Relaxed structures from a DFT study of these cases:
- the reaction O-H* + HfCp(NMe2)3 → O-Hf(C5H5)(NMe2)2* + HNMe2 (HfCp(NMe2)3 = (cyclopentadienyl)tris(dimethylamido)hafnium) at a full inhibitor layer of bis(dimethylamino)dimethylsilane (bound by SiMe2(NMe2)2 + H* → SiC4H12N* + C2H7N; 2.1 per nm²) on amorphous SiO2 with 4.1 OH per nm²
- the reaction O-[C4H12NSi]* + HfCp(NMe2)3 → O-Hf(C5H5)(NMe2)2* + [C4H12NSi]NMe2 (HfCp(NMe2)3 = (cyclopentadienyl)tris(dimethylamido)hafnium) at a full inhibitor layer of bis(dimethylamino)dimethylsilane (bound by SiMe2(NMe2)2 + H* → SiC4H12N* + C2H7N; 2.1 per nm²) on amorphous SiO2 with 4.1 OH per nm²
- (cyclopentadienyl)tris(dimethylamido)hafnium adsorbed on a full inhibitor layer of bis(dimethylamino)dimethylsilane (bound by SiMe2(NMe2)2 + H* → SiC4H12N* + C2H7N; 2.1 per nm²) on amorphous SiO2 with 4.1 OH per nm²
- the reaction O-[C4H12NSi]* + HfCp(NMe2)3 → O-Hf(C5H5)(NMe2)2* + [C4H12NSi]NMe2 (HfCp(NMe2)3 = (cyclopentadienyl)tris(dimethylamido)hafnium) at a full inhibitor layer of bis(dimethylamino)dimethylsilane (bound by SiMe2(NMe2)2 + H* → SiC4H12N* + C2H7N; 2.1 per nm²), less one molecule per cell, on amorphous SiO2 with 4.1 OH per nm²
- the reaction O-H* + HfCp(NMe2)3 → O-Hf(C5H5)(NMe2)2* + HNMe2 (HfCp(NMe2)3 = (cyclopentadienyl)tris(dimethylamido)hafnium) at a full inhibitor layer of bis(dimethylamino)dimethylsilane (bound by SiMe2(NMe2)2 + H* → SiC4H12N* + C2H7N; 2.1 per nm²), less one molecule per cell, on amorphous SiO2 with 4.1 OH per nm²
- (cyclopentadienyl)tris(dimethylamido)hafnium adsorbed on a full inhibitor layer of bis(dimethylamino)dimethylsilane (bound by SiMe2(NMe2)2 + H* → SiC4H12N* + C2H7N; 2.1 per nm²), less one molecule per cell, on amorphous SiO2 with 4.1 OH per nm²

They can include metastable forms and reference structures, such as a clean host or a free molecule. Learned potentials proposed many of the starting structures, and made any amorphous part.

A slab (C21H61HfN5O60Si32), relaxed in r2SCAN+rVV10 with the first 34 atoms held:
180
Lattice="12.0481 0 0 -0.1842 12.0409 0 0 0 30" pbc="T T F"
H 6.495 8.504 6
H 1.397 2.37 6.221
H 5.891 4.253 6.189
H 11.44 11.547 6.235
O 0.269 11.591 6.618
O 0.771 2.226 6.933
O 8.161 3.645 7.092
H 10.633 4.226 7.212
Si 6.606 3.958 7.436
Si 6.571 8.685 7.449
Si 0.771 0.764 7.654
O 7.192 10.182 7.744
H 2.94 4.14 7.884
Si 9.444 3.98 8.027
O 5.941 2.668 8.148
O 7.549 7.546 8.092
O 5.076 8.57 8.086
O 2.237 0.405 8.21
O 6.488 5.182 8.481
O 9.145 0.083 8.704
O 11.695 0.874 8.784
O 9.067 5.368 8.81
O 3.884 10.753 8.875
O 9.703 2.679 8.951
Si 7.654 6.183 8.968
Si 7.948 10.878 9.001
Si 3.326 0.06 9.346
Si 10.2 1.178 9.301
Si 4.285 9.267 9.312
O 8.806 9.659 9.647
O 2.968 8.441 9.835
O 6.863 11.426 10.101
O 5.329 9.28 10.562
O 2.308 11.819 10.685
Si 3.005 4.292 9.332
O 3 5.889 9.461
O 4.476 1.163 9.664
Si 5.371 2.516 9.682
O 4.374 3.741 9.99
O 1.785 3.601 10.156
O 7.312 6.443 10.531
Si 2.841 7.019 10.573
O 10.317 1.088 10.909
O 6.514 2.633 10.858
Si 9.212 9.469 11.205
O 1.398 6.781 11.283
O 10.708 9.985 11.425
O 11.722 3.238 11.596
O 4.133 7.019 11.572
Si 1.291 3.312 11.675
O 9.005 7.962 11.727
Si 7.111 11.46 11.704
O 9.034 3.142 11.853
Si 4.952 8.398 11.9
Si 10.447 2.319 11.97
Si 7.65 7.099 11.965
Si 1.992 0.305 12.12
O 7.892 0.847 12.11
Si 7.584 2.428 12.078
O 8.214 10.368 12.086
O 1.978 1.935 12.22
O 0.297 11.851 12.303
O 6.395 8.004 12.507
O 1.696 4.57 12.649
Si 1.158 6.112 12.75
Si 11.444 10.592 12.726
O 5.85 11.194 12.68
O 3.925 9.247 12.809
O 7.92 6.034 13.139
O 0.338 9.371 13.207
O 2.713 11.63 13.258
O 11.708 6.1 13.382
O 10.738 1.765 13.457
O 7.135 2.759 13.615
O 1.932 7.173 13.721
O 10.378 11.172 13.81
Si 3.331 10.278 13.904
Si 1.148 8.499 14.3
Si 5.951 11.18 14.322
Si 10.303 0.6 14.495
Si 8.268 6.263 14.716
O 9.718 6.968 14.849
H 7.161 9.318 14.815
O 6.229 0.642 14.852
O 8.77 0.933 14.874
Si 7.376 1.768 14.914
Si 11.263 6.565 14.903
O 2.292 9.48 14.856
O 7.16 10.284 14.894
O 4.529 10.682 14.882
H 1.566 3.387 15.298
O 0.047 7.917 15.325
O 7.206 7.289 15.395
O 8.435 4.853 15.467
H 5.249 5.215 15.602
H 7.724 4.227 15.663
H 1.777 0.605 15.941
O 11.173 0.629 15.854
H 2.728 6.28 15.889
H 4.268 8.276 15.926
O 11.595 5.45 16.008
H 9.209 10.328 16.205
O 7.198 2.542 16.313
C 1.353 3.326 16.369
H 0.554 2.592 16.495
H 10.532 9.237 16.53
H 2.765 11.432 16.478
C 5.561 5.428 16.63
C 1.839 11.948 16.741
C 2.18 6.272 16.831
Si 6.267 7.139 16.777
C 4.898 8.372 16.809
H 2.254 2.957 16.859
H 6.26 4.659 16.944
H 5.241 9.402 16.877
C 10.018 10.123 16.909
N 0.778 10.976 16.92
Si 0.834 4.998 16.956
H 1.784 7.272 17.003
H 7.483 11.321 16.995
Si 11.204 11.549 17.06
H 4.857 11.872 17.065
H 9.403 3.542 17.21
H 4.687 5.311 17.267
H 2.075 9.432 17.482
H 8.702 6.019 17.563
H 2.892 6.074 17.635
H 2.227 0.493 17.657
H 4.26 8.168 17.673
C 1.176 9.937 17.853
H 9.559 9.872 17.869
C 6.93 11.653 17.86
C 5.535 11.92 17.903
H 0.386 9.191 17.958
N 7.242 7.415 18.157
Hf 6.949 2.066 18.272
H 3.882 2.397 18.306
H 10.624 2.865 18.292
C 9.694 3.439 18.253
C 8.498 6.733 18.361
H 9.333 7.448 18.396
H 11.654 6.928 18.471
H 9.926 4.436 18.637
N 0.341 4.969 18.6
C 11.187 0.364 18.701
H 3.658 4.101 18.701
H 10.227 0.87 18.796
H 11.975 1.103 18.865
H 1.412 10.333 18.856
N 8.644 2.818 19.048
C 4.158 3.175 19.022
H 1.097 3.071 19.051
N 5.59 3.352 19.092
H 6.027 8.885 19.051
C 5.388 0.25 19.221
C -0.076 6.205 19.225
C 7.447 11.851 19.163
H 8.504 6.177 19.311
C 6.922 8.301 19.255
H 7.741 9.01 19.434
H 5.46 5.417 19.528
H 8.473 11.717 19.467
H 11.079 11.663 19.502
H 4.408 0.526 19.576
C 0.721 3.961 19.557
H 0.727 6.664 19.822
C 5.903 4.493 19.931
H 11.118 6.035 19.896
C 6.569 0.22 19.998
H 3.725 2.906 20
H 6.979 4.644 19.995
H 11.911 3.66 20.175
H 1.508 4.317 20.239
H 6.766 7.739 20.188
C 8.998 2.783 20.452
H 9.897 2.177 20.635
H 9.208 3.798 20.821
H 6.64 0.463 21.048
H 5.507 4.362 20.951
H 8.183 2.378 21.055

A slab (C12H45N3O60Si32), relaxed in r2SCAN+rVV10 with the first 34 atoms held:
152
Lattice="12.0481 0 0 -0.1842 12.0409 0 0 0 27.5" pbc="T T F"
H 6.495 8.504 6
H 1.397 2.37 6.221
H 5.891 4.253 6.189
H 11.44 11.547 6.235
O 0.269 11.591 6.618
O 0.771 2.226 6.933
O 8.161 3.645 7.092
H 10.633 4.226 7.212
Si 6.606 3.958 7.436
Si 6.571 8.685 7.449
Si 0.771 0.764 7.654
O 7.192 10.182 7.743
H 2.94 4.14 7.884
Si 9.444 3.98 8.027
O 5.941 2.668 8.148
O 7.549 7.546 8.092
O 5.076 8.57 8.086
O 2.237 0.405 8.21
O 6.488 5.182 8.481
O 9.145 0.083 8.704
O 11.695 0.874 8.784
O 9.067 5.368 8.81
O 3.884 10.753 8.875
O 9.703 2.679 8.951
Si 7.654 6.183 8.968
Si 7.948 10.878 9
Si 3.326 0.06 9.347
Si 10.2 1.178 9.301
Si 4.285 9.267 9.312
O 8.806 9.659 9.647
O 2.968 8.441 9.835
O 6.863 11.426 10.101
O 5.329 9.28 10.562
O 2.308 11.819 10.685
Si 3.021 4.299 9.334
O 3.03 5.894 9.471
O 4.477 1.161 9.663
Si 5.37 2.512 9.667
O 4.389 3.742 9.994
O 1.809 3.611 10.165
O 7.318 6.459 10.523
Si 2.853 7.025 10.581
O 6.561 2.63 10.784
O 10.337 1.069 10.901
Si 9.192 9.478 11.215
O 1.409 6.797 11.281
O 10.675 10.021 11.45
O 11.744 3.23 11.556
O 4.133 7.041 11.591
Si 1.311 3.318 11.682
O 9.013 7.969 11.741
Si 7.092 11.487 11.707
Si 10.495 2.294 11.947
O 9.079 3.144 11.865
Si 4.971 8.407 11.923
O 7.97 0.852 12.026
Si 7.608 2.415 12.005
Si 7.67 7.085 11.966
Si 2.006 0.301 12.133
O 8.151 10.344 12.106
O 1.996 1.936 12.221
O 0.302 11.863 12.313
O 6.409 7.967 12.518
O 1.662 4.589 12.656
Si 1.134 6.135 12.744
Si 11.431 10.62 12.745
O 5.846 11.361 12.728
O 3.994 9.266 12.877
O 7.974 5.957 13.059
O 0.321 9.4 13.235
O 11.652 6.195 13.29
O 2.722 11.613 13.265
O 10.779 1.774 13.436
O 7.075 2.763 13.491
H 9.333 3.857 13.621
H 4.942 5.538 13.638
O 1.905 7.177 13.745
O 10.346 11.205 13.814
Si 3.36 10.289 13.967
Si 1.128 8.507 14.32
H 7.908 10.276 14.308
Si 5.935 11.334 14.388
Si 10.288 0.649 14.497
H 4.938 3.992 14.478
O 9.301 4.22 14.516
Si 8.547 5.659 14.55
C 4.729 5.056 14.595
O 8.73 0.983 14.766
H 3.659 5.177 14.783
Si 7.381 1.889 14.865
Si 11.282 6.527 14.871
O 2.272 9.498 14.887
O 7.134 10.368 14.873
O 4.541 10.752 14.945
O 6.199 0.791 14.962
O 9.68 6.753 14.976
H 5.854 8.156 15.127
O -0.012 7.927 15.314
O 7.364 5.611 15.631
O 11.868 5.352 15.775
O 11.124 0.702 15.855
Si 5.724 5.841 15.949
C 5.48 7.672 16.03
H 7.511 3.728 16.136
H 4.418 7.913 16.131
O 7.297 2.787 16.188
H 10.48 9.683 16.226
H 1.631 3.163 16.455
H 4.195 3.528 16.678
H 8.983 10.49 16.68
H 1.139 10.921 16.838
H 6.005 8.134 16.868
C 10.014 10.306 16.992
H 0.08 2.616 17.073
H 2.554 6.068 17.101
C 0.911 3.296 17.267
Si 0.331 5.051 17.33
Si 10.977 11.87 17.286
N 5.37 5.093 17.441
H 10.006 3.662 17.505
C 4.642 3.853 17.616
H 9.088 5.174 17.63
C 0.721 11.542 17.634
H 1.492 0.421 17.667
H 1.398 7.276 17.668
H 8.508 0.378 17.83
C 1.7 6.231 17.766
H 9.975 9.72 17.914
H 5.298 3.047 17.968
C 9.826 4.535 18.138
H 1.39 3.001 18.203
H 3.835 3.983 18.349
N 11.06 5.251 18.408
H 6.555 6.468 18.503
N 10.452 0.713 18.564
H 0.863 11.009 18.577
C 9.012 0.857 18.671
H 8.708 1.91 18.668
C 5.983 5.554 18.67
H 10.149 7.145 18.714
H 2.057 6.073 18.787
H 9.367 4.186 19.071
H 6.669 4.801 19.081
C 10.836 6.438 19.206
H 5.224 5.766 19.436
H 11.773 6.957 19.403
H 8.636 0.4 19.596
H 0.187 1.16 19.573
C 11.167 1.363 19.641
H 11.032 2.452 19.627
H 10.391 6.17 20.172
H 10.817 0.996 20.616

A slab (C23H68HfN6O60Si32), relaxed in r2SCAN+rVV10 with the first 34 atoms held:
190
Lattice="12.0481 0 0 -0.1842 12.0409 0 0 0 30" pbc="T T F"
H 6.495 8.504 6
H 1.397 2.37 6.221
H 5.891 4.253 6.189
H 11.44 11.547 6.236
O 0.269 11.591 6.618
O 0.771 2.226 6.933
O 8.161 3.645 7.092
H 10.633 4.226 7.212
Si 6.606 3.958 7.436
Si 6.571 8.685 7.449
Si 0.771 0.764 7.654
O 7.192 10.182 7.744
H 2.94 4.14 7.884
Si 9.444 3.98 8.027
O 5.941 2.668 8.148
O 7.549 7.546 8.092
O 5.076 8.57 8.086
O 2.237 0.405 8.21
O 6.488 5.182 8.481
O 9.145 0.083 8.704
O 11.695 0.874 8.784
O 9.067 5.368 8.81
O 3.884 10.753 8.875
O 9.703 2.679 8.951
Si 7.654 6.183 8.968
Si 7.948 10.878 9.001
Si 3.326 0.06 9.346
Si 10.2 1.178 9.301
Si 4.285 9.267 9.312
O 8.806 9.659 9.647
O 2.968 8.441 9.835
O 6.863 11.426 10.101
O 5.329 9.28 10.562
O 2.308 11.819 10.685
Si 3.005 4.302 9.338
O 3.008 5.898 9.481
O 4.48 1.16 9.666
Si 5.365 2.518 9.655
O 4.371 3.735 9.996
O 1.783 3.629 10.171
O 7.367 6.45 10.539
Si 2.838 7.027 10.595
O 6.618 2.667 10.685
O 10.358 1.091 10.913
Si 9.194 9.52 11.222
O 1.404 6.773 11.328
O 10.656 10.121 11.463
O 4.131 7.038 11.593
O 11.798 3.19 11.689
Si 1.364 3.318 11.711
O 9.047 8.007 11.749
Si 7.086 11.519 11.698
Si 7.631 2.463 11.93
O 9.127 3.149 11.899
Si 4.996 8.39 11.912
O 7.958 0.891 11.989
Si 10.523 2.261 12.031
Si 7.721 7.095 11.975
Si 2.028 0.324 12.126
O 8.132 10.366 12.113
O 2.105 1.953 12.202
O 0.298 11.979 12.345
O 6.435 7.952 12.505
O 1.771 4.583 12.677
O 5.825 11.404 12.699
Si 1.201 6.109 12.812
Si 11.413 10.732 12.758
O 4.056 9.262 12.881
O 8.06 6.011 13.107
O 0.378 9.526 13.16
O 2.76 11.603 13.217
O 6.96 2.884 13.332
O 11.781 6.026 13.524
O 10.74 1.763 13.553
H 9.383 3.847 13.747
O 1.933 7.244 13.735
O 10.319 11.27 13.845
Si 3.411 10.304 13.935
H 5.003 5.197 14.223
Si 1.151 8.603 14.239
H 7.896 10.402 14.282
Si 5.908 11.448 14.354
Si 10.115 0.666 14.626
O 9.259 4.223 14.628
Si 8.604 5.713 14.608
O 8.559 1.161 14.658
Si 7.202 2.045 14.724
H 1.077 1.541 14.776
O 2.328 9.518 14.843
O 6.036 0.931 14.856
H 5.729 8.2 14.897
O 7.17 10.599 14.883
O 4.556 10.796 14.938
H 2.793 1.145 15.004
Si 11.383 6.61 15.023
O 9.776 6.749 15.046
O -0.029 8.099 15.208
C 4.702 5.207 15.275
H 3.71 5.663 15.33
C 1.921 1.609 15.465
H 2.147 2.671 15.58
H 4.626 4.167 15.598
O 7.439 5.749 15.708
H 7.334 3.906 15.945
H 10.16 10.078 15.907
H 0.216 10.917 15.907
O 6.966 3.012 15.975
C 5.685 8.005 15.969
O 10.62 0.56 16.12
O -0.038 5.751 16.238
H 11.433 2.651 16.285
Si 5.916 6.203 16.272
H 4.707 8.339 16.325
H 8.661 9.218 16.293
H 6.446 8.636 16.427
C 9.611 9.586 16.704
H 1.583 10.355 16.88
C 0.741 11.039 16.852
H 0.774 3.49 16.963
H 10.184 8.694 17.002
Si 1.546 0.727 17.058
H 3.874 2.336 17.12
H 7.432 0.945 17.208
C 11.942 2.905 17.209
H 2.514 4.441 17.152
H 1.987 8.143 17.165
H 9.135 3.028 17.276
H 9.892 5.708 17.626
H 0.053 10.728 17.641
H 5.033 1.149 17.71
Si 0.694 6.098 17.7
H 0.36 8.57 17.7
H 11.299 3.53 17.821
H 5.613 3.814 17.75
N 9.403 10.462 17.833
N 3.012 0.606 17.941
C 4.055 1.606 17.908
C 2.302 5.174 17.931
H 3.138 5.88 17.931
C 1.181 7.878 17.855
N 0.266 1.684 17.962
N 5.81 5.898 17.95
C 8 1.286 18.057
C 8.899 2.372 18.098
Hf 10.299 0.314 18.228
C 5.813 4.561 18.515
H 5.995 7.908 18.541
H 7.537 9.715 18.506
C 10.154 5.912 18.665
C 8.595 9.762 18.811
H 3.994 11.122 18.798
H 4.133 2.147 18.863
H 2.325 4.646 18.885
N 11.568 5.673 18.898
H 9.86 6.947 18.892
H 1.566 8.026 18.87
H 8.934 8.723 18.928
H 6.782 4.311 18.97
C 6.07 6.906 18.958
H 2.244 10.93 19.003
C 3.052 11.661 18.974
H 1.763 2.717 19.081
C 0.864 2.118 19.247
H 11.203 9.585 19.177
C 7.991 0.675 19.326
H 5.045 4.475 19.294
H 9.546 5.255 19.296
C 9.46 2.416 19.399
H 7.07 6.797 19.405
H 7.219 11.858 19.604
H 1.132 1.254 19.845
H 0.153 2.732 19.802
H 10.181 3.137 19.754
H 5.338 6.822 19.772
H 8.653 10.227 19.796
N 11.072 11.545 19.938
H 3.305 0.084 19.971
C 11.47 10.157 20.063
C 8.888 1.37 20.156
H 0.508 10.05 20.228
C 11.924 5.868 20.291
H 0.942 5.692 20.448
H 11.693 6.885 20.648
H 11.374 5.165 20.93
H 10.981 9.678 20.929
C 11.503 0.121 21.226
H 9.104 1.132 21.183
H 11.3 1.19 21.223
H 0.317 12.031 21.548
H 10.697 11.703 22.014

A slab (C17H50HfN4O60Si31), relaxed in r2SCAN+rVV10 with the first 34 atoms held:
163
Lattice="12.0481 0 0 -0.1842 12.0409 0 0 0 30" pbc="T T F"
H 6.495 8.504 6
H 1.397 2.37 6.221
H 5.891 4.253 6.189
H 11.44 11.547 6.235
O 0.269 11.591 6.618
O 0.771 2.226 6.933
O 8.161 3.645 7.092
H 10.633 4.226 7.212
Si 6.606 3.958 7.436
Si 6.571 8.685 7.449
Si 0.771 0.764 7.654
O 7.192 10.182 7.744
H 2.94 4.14 7.884
Si 9.444 3.98 8.027
O 5.941 2.668 8.148
O 7.549 7.546 8.092
O 5.076 8.57 8.086
O 2.237 0.405 8.21
O 6.488 5.182 8.481
O 9.145 0.083 8.704
O 11.695 0.874 8.784
O 9.067 5.368 8.81
O 3.884 10.753 8.875
O 9.703 2.679 8.951
Si 7.654 6.183 8.968
Si 7.948 10.878 9.001
Si 3.326 0.06 9.346
Si 10.2 1.178 9.301
Si 4.285 9.267 9.312
O 8.806 9.659 9.647
O 2.968 8.441 9.835
O 6.863 11.426 10.101
O 5.329 9.28 10.562
O 2.308 11.819 10.685
Si 3.024 4.302 9.335
O 3.031 5.897 9.477
O 4.477 1.162 9.664
Si 5.372 2.512 9.668
O 4.392 3.743 9.993
O 1.812 3.618 10.169
O 7.305 6.467 10.517
Si 2.85 7.027 10.586
O 6.563 2.631 10.786
O 10.34 1.068 10.899
Si 9.189 9.474 11.216
O 1.408 6.795 11.293
O 10.672 10.015 11.455
O 11.748 3.233 11.555
O 4.126 7.047 11.601
Si 1.313 3.321 11.685
O 9.004 7.965 11.744
Si 7.095 11.489 11.706
Si 10.501 2.292 11.945
O 9.086 3.146 11.858
Si 4.966 8.414 11.925
O 7.977 0.852 12.021
Si 7.616 2.416 12.002
Si 7.655 7.087 11.961
Si 2.004 0.306 12.13
O 8.15 10.342 12.108
O 2.001 1.94 12.221
O 0.298 11.872 12.3
O 6.403 7.975 12.522
O 1.667 4.588 12.667
Si 11.438 10.624 12.741
O 5.85 11.367 12.73
Si 1.139 6.134 12.757
O 3.993 9.278 12.877
O 7.928 5.939 13.043
O 0.358 9.411 13.199
O 11.661 6.176 13.319
O 2.718 11.622 13.269
O 10.785 1.773 13.431
O 7.096 2.76 13.495
H 9.374 3.879 13.606
H 4.907 5.523 13.775
O 1.904 7.181 13.757
O 10.368 11.199 13.825
Si 3.361 10.3 13.968
Si 1.13 8.525 14.312
H 7.91 10.269 14.309
Si 5.942 11.334 14.389
Si 10.327 0.648 14.514
O 9.336 4.255 14.495
Si 8.541 5.671 14.521
H 4.99 3.97 14.602
C 4.743 5.025 14.735
O 8.757 0.972 14.772
Si 7.412 1.879 14.861
Si 11.237 6.582 14.867
O 9.637 6.822 14.894
O 2.279 9.502 14.89
O 7.132 10.355 14.871
O 4.542 10.762 14.947
O 6.223 0.787 14.972
H 3.677 5.099 14.956
H 5.864 8.129 15.19
O -0.037 7.97 15.287
O 7.405 5.594 15.646
O 11.165 0.702 15.858
O 11.699 5.448 15.888
H 1.946 3.423 16.017
Si 5.784 5.826 16.046
H 7.53 3.731 16.115
C 5.558 7.66 16.127
O 7.341 2.784 16.181
H 2.497 6.449 16.241
H 4.514 7.922 16.316
H 9.66 8.915 16.491
H 1.179 11.326 16.484
H 0.419 2.769 16.596
H 8.993 10.529 16.727
H 2.672 0.416 16.856
C 1.252 3.423 16.863
H 4.237 3.567 16.91
H 6.164 8.119 16.913
Si 0.633 5.143 17.177
C 2.063 6.34 17.238
C 9.54 9.721 17.226
C 1.808 11.712 17.296
H 9.754 2.884 17.566
N 5.55 5.069 17.56
H 9.843 5.365 17.587
H 1.751 7.331 17.575
H 2.414 10.866 17.65
H 1.768 2.988 17.72
N 10.819 10.179 17.73
Hf 11.301 0.145 17.782
H 8.217 0.719 17.842
C 4.811 3.847 17.792
H 11.634 8.24 17.842
H 2.869 5.994 17.889
H 5.48 3.011 18.036
H 8.89 9.341 18.033
C 9.864 2.133 18.333
N 1.181 0.246 18.362
C 9.06 0.974 18.468
H 6.933 6.362 18.478
C 11.509 9.141 18.458
H 4.106 3.973 18.627
N 11.696 5.332 18.573
C 10.263 5.537 18.579
C 6.372 5.449 18.692
H 0.449 9.484 18.771
H 7.097 4.662 18.943
H 10.004 6.562 18.881
H 2.735 1.486 19.066
C 10.86 2.091 19.332
H 9.771 4.849 19.278
C 2.002 0.75 19.431
H 10.953 8.839 19.362
H 11.643 2.824 19.46
C 9.553 0.221 19.562
H 5.758 5.634 19.584
H 1.325 5.347 19.84
C 0.252 5.55 19.87
H 8.973 11.322 19.914
H 2.395 11.985 19.908
C 10.671 0.907 20.09
H 1.393 1.23 20.197
H 0.118 6.586 20.215
H 11.858 4.892 20.63
H 11.277 0.577 20.92

A slab (C19H57HfN5O60Si31), relaxed in r2SCAN+rVV10 with the first 34 atoms held:
173
Lattice="12.0481 0 0 -0.1842 12.0409 0 0 0 30" pbc="T T F"
H 6.495 8.504 6
H 1.397 2.37 6.221
H 5.891 4.253 6.189
H 11.44 11.547 6.236
O 0.269 11.591 6.618
O 0.771 2.226 6.933
O 8.161 3.645 7.092
H 10.633 4.226 7.212
Si 6.606 3.958 7.436
Si 6.571 8.685 7.449
Si 0.771 0.764 7.654
O 7.192 10.182 7.744
H 2.94 4.14 7.884
Si 9.444 3.98 8.027
O 5.941 2.668 8.148
O 7.549 7.546 8.092
O 5.076 8.57 8.086
O 2.237 0.405 8.21
O 6.488 5.182 8.481
O 9.145 0.083 8.704
O 11.695 0.874 8.784
O 9.067 5.368 8.81
O 3.884 10.753 8.875
O 9.703 2.679 8.951
Si 7.654 6.183 8.968
Si 7.948 10.878 9.001
Si 3.326 0.06 9.346
Si 10.2 1.178 9.301
Si 4.285 9.267 9.312
O 8.806 9.659 9.647
O 2.968 8.441 9.835
O 6.863 11.426 10.101
O 5.329 9.28 10.562
O 2.308 11.819 10.685
Si 3.021 4.295 9.331
O 3.015 5.889 9.471
O 4.473 1.163 9.661
Si 5.366 2.512 9.663
O 4.391 3.746 9.991
O 1.814 3.583 10.147
O 7.319 6.453 10.525
Si 2.849 7.024 10.578
O 6.559 2.619 10.77
O 10.342 1.08 10.899
Si 9.189 9.485 11.223
O 1.403 6.795 11.281
O 11.741 3.262 11.537
O 10.658 10.035 11.529
O 4.13 7.035 11.587
Si 1.311 3.308 11.665
O 9.012 7.971 11.732
Si 7.089 11.493 11.705
O 9.061 3.164 11.832
Si 10.484 2.328 11.919
Si 4.97 8.401 11.919
O 7.97 0.856 12.038
Si 7.6 2.42 11.994
Si 7.67 7.09 11.964
Si 2.003 0.28 12.142
O 8.14 10.346 12.108
O 1.964 1.917 12.219
O 0.318 11.809 12.371
O 6.409 7.969 12.513
O 1.71 4.578 12.628
Si 1.175 6.122 12.745
O 5.836 11.363 12.717
Si 11.397 10.621 12.847
O 3.993 9.261 12.87
O 7.982 5.978 13.071
O 2.748 11.609 13.266
O 10.755 1.821 13.407
O 11.72 6.111 13.361
O 0.211 9.363 13.39
O 7.051 2.784 13.468
H 9.307 3.862 13.594
O 1.94 7.188 13.723
O 10.332 11.27 13.904
Si 3.37 10.279 13.967
H 7.962 10.35 14.34
Si 1.139 8.471 14.377
Si 5.947 11.329 14.372
Si 10.298 0.744 14.536
O 9.282 4.215 14.494
Si 8.587 5.68 14.543
O 8.739 1.095 14.826
O 7.144 10.356 14.849
O 6.206 0.788 14.94
Si 7.345 1.936 14.859
Si 11.326 6.444 14.932
O 2.286 9.489 14.893
O 4.563 10.728 14.945
O 9.74 6.76 14.952
H 1.486 2.793 15.118
H 4.605 6.517 15.13
H 5.525 8.022 15.062
H 2.545 4.177 15.407
O 0.114 7.772 15.426
O 7.446 5.657 15.669
C 5.112 7.27 15.738
O 11.215 0.847 15.834
C 1.905 3.438 15.896
O 11.697 5.209 15.873
H 7.263 3.83 16.047
O 7.143 2.872 16.148
H 11.303 1.727 16.32
H 4.371 7.77 16.367
H 2.543 2.819 16.532
H 8.03 8.492 16.578
Si 6.518 6.577 16.728
Si 0.545 4.25 16.855
H 9.723 4.036 17.061
H 4.048 5.249 17.125
H 4.839 0.882 17.164
H 3.102 10.736 17.165
H 6.403 11.179 17.335
N 11.512 2.994 17.432
C 7.615 7.907 17.402
H 4.893 3.742 17.52
H 7.627 0.542 17.649
C 10.157 3.389 17.822
C 4.72 4.779 17.843
C 4.132 0.603 17.932
H 9.523 2.501 17.905
H 1.768 6.134 17.89
H 8.066 10.934 17.852
C 3.127 11.494 17.934
N 5.955 5.526 17.954
H 8.452 7.522 17.989
H 7.042 8.593 18.031
C 7.181 11.569 17.996
H 1.069 1.811 18.145
C 1.152 5.31 18.257
C 0.069 2.123 18.449
H 11.513 1.218 18.563
H 7.102 3.916 18.718
H 3.94 7.483 18.721
H 2.765 8.811 18.692
H 10.14 3.909 18.791
H 4.205 4.752 18.812
H 0.308 5.748 18.798
C 6.848 4.961 18.948
H 1.751 4.74 18.971
H 7.777 5.531 19.004
C 3.873 1.322 19.127
C 2.359 11.505 19.127
C 3.489 8.291 19.318
H 4.358 2.24 19.428
H 0.138 2.617 19.428
H 1.639 10.758 19.426
N 6.741 11.563 19.378
N 4.504 9.194 19.812
C 2.883 0.623 19.859
H 6.383 4.984 19.942
H 5.987 7.678 19.858
Hf 4.778 11.221 19.872
H 8.391 0.902 20.042
H 2.939 7.803 20.139
H 8.681 11.242 20.147
C 7.827 11.929 20.259
C 5.54 8.443 20.508
H 2.484 0.908 20.821
H 6.341 9.103 20.854
H 7.508 11.902 21.301
H 5.134 7.922 21.39
H 5.658 1.477 21.511
N 4.83 11.548 21.879
C 5.281 0.856 22.331
H 4.14 9.707 22.595
H 4.381 1.346 22.739
C 4.348 10.714 22.956
H 6.046 0.869 23.121
H 3.422 11.114 23.398
H 5.086 10.644 23.769
